Relaxed structures: PdSn with Fe on 2 of 12 Pd sites

The cell and atoms relaxed within their starting symmetry. The learned potential PET-MAD chose the sites of any additives.

The crystal (Fe2Pd10Sn12), relaxed in r2SCAN:
{"group": "P-1", "cell": {"a": 7.256, "b": 7.549, "c": 9.665, "alpha": 69.4, "beta": 71.38, "gamma": 73.77}, "sites": [["Fe", "2i", 0.131, 0.9597, 0.8789], ["Pd", "2i", 0.1488, 0.9536, 0.3546], ["Pd", "2i", 0.1753, 0.3779, 0.8157], ["Pd", "2i", 0.1978, 0.3666, 0.3195], ["Pd", "2i", 0.472, 0.2929, 0.0137], ["Pd", "2i", 0.4877, 0.2827, 0.522], ["Sn", "2i", 0.0728, 0.2817, 0.1222], ["Sn", "2i", 0.1578, 0.7448, 0.1643], ["Sn", "2i", 0.1825, 0.5759, 0.5146], ["Sn", "2i", 0.2517, 0.0372, 0.5645], ["Sn", "2i", 0.397, 0.6326, 0.7887], ["Sn", "2i", 0.4772, 0.0826, 0.8227]]}
